Relaxed crystal structures

Ag2CdSnSe2S2 (C2), relaxed in HSEsol:
{"group": "C2", "cell": {"a": 13.322, "b": 5.8, "c": 5.82, "beta": 115.58}, "sites": [["Ag", "4c", 0.2501, 0, 0.2812], ["Cd", "2a", 0, 0.4971, 0], ["Sn", "2b", 0, 0.0088, 0.5], ["Se", "4c", 0.1276, 0.7621, 0.8679], ["S", "4c", 0.1176, 0.2434, 0.3762]]}
